Relaxed structures from a DFT study of the aqueous cleavage of the Ga-O bond of Ga(OH)2(H2O)-OGa(OH)2(H2O) (a cluster model of Ga2O3) by HBr; 3 further explicit waters, its parts already together

They can include metastable forms and fragments. Learned potentials proposed many of the starting structures.

The reactants' complex (1 Br, 2 Ga, 15 H and 10 O atoms, singlet), relaxed in B3LYP-D4 in a continuum of water:
28
pbc="F F F"
O 1.24 -1.62 -0.225
Ga -0.081 -1.522 1.085
O -0.901 -3.09 1.558
O 0.626 -0.665 2.58
O -1.384 -0.334 0.328
Ga -1.247 1.441 -0.349
O -2.795 1.857 -1.209
O -0.588 2.612 0.906
O 0.206 1.336 -1.625
Br -3.232 -1.513 -2.015
O 2.44 0.742 -0.328
O 1.49 1.587 1.953
O 0.062 -1.042 -2.635
H 1.783 -2.42 -0.142
H -1.311 -3.522 0.793
H 1.13 0.651 2.296
H 0.021 -0.654 3.338
H -3.17 1.044 -1.598
H -1.259 2.922 1.534
H 0.13 0.457 -2.141
H -2.012 -0.83 -0.264
H 1.105 1.276 -1.187
H 2.15 -0.217 -0.303
H 3.338 0.773 -0.691
H 2.009 1.35 1.121
H 0.651 2.074 1.596
H -0.887 -1.284 -2.556
H 0.487 -1.41 -1.819

The products' complex (1 Br, 2 Ga, 15 H and 10 O atoms, singlet), relaxed in B3LYP-D4 in a continuum of water:
28
pbc="F F F"
O -0.767 -1.343 3.768
Ga -0.819 -0.586 2.096
O 0.029 -1.787 0.843
O -2.47 -0.312 1.311
O 0.197 0.974 2.107
Ga 2.52 0.144 -0.799
O 1.741 -0.518 -2.334
O 2.505 -1.135 0.54
O 1.383 1.503 -0.071
Br 4.644 1.11 -1.155
O -0.486 2.317 -1.679
O -0.656 -1.591 -1.646
O -2.413 0.486 -1.21
H -1.308 -2.146 3.813
H 1.03 -1.61 0.772
H 0.81 1.013 2.857
H -3.07 0.183 1.89
H 1.746 0.117 -3.066
H 3.125 -1.862 0.376
H 0.924 1.279 0.83
H 0.663 1.842 -0.7
H -1.256 1.71 -1.518
H -0.806 3.205 -1.458
H -1.321 -0.865 -1.643
H 0.182 -1.18 -1.986
H -0.308 -1.737 -0.12
H -3.309 0.555 -1.572
H -2.511 0.236 -0.245

An intermediate (1 Br, 2 Ga, 15 H and 10 O atoms, singlet), relaxed in B3LYP-D4 in a continuum of water:
28
pbc="F F F"
O -0.009 2.977 -1.14
Ga 0.666 1.329 -0.742
O 2.292 0.741 -1.37
O 0.757 1.337 1.178
O -0.525 -0.072 -1.195
Ga -2.119 -0.561 -0.278
O -1.53 -1.697 1.051
O 2.635 -1.681 -0.256
O -2.9 0.96 0.42
Br -3.507 -1.635 -1.874
O 0.966 -1.123 1.902
O -1.431 2.234 2.227
O 0.656 -2.271 -2.027
H -0.025 3.141 -2.095
H 2.988 1.409 -1.273
H 0.866 0.384 1.541
H -0.065 1.737 1.626
H -2.221 -1.931 1.689
H 1.579 -1.448 1.204
H -3.236 1.557 -0.265
H 3.544 -2.015 -0.243
H 2.671 -0.768 -0.651
H -2.045 1.815 1.557
H 0.058 -1.418 1.623
H -0.063 -0.893 -1.556
H 1.419 -2.267 -1.399
H -1.535 3.191 2.114
H 0.112 -3.031 -1.769
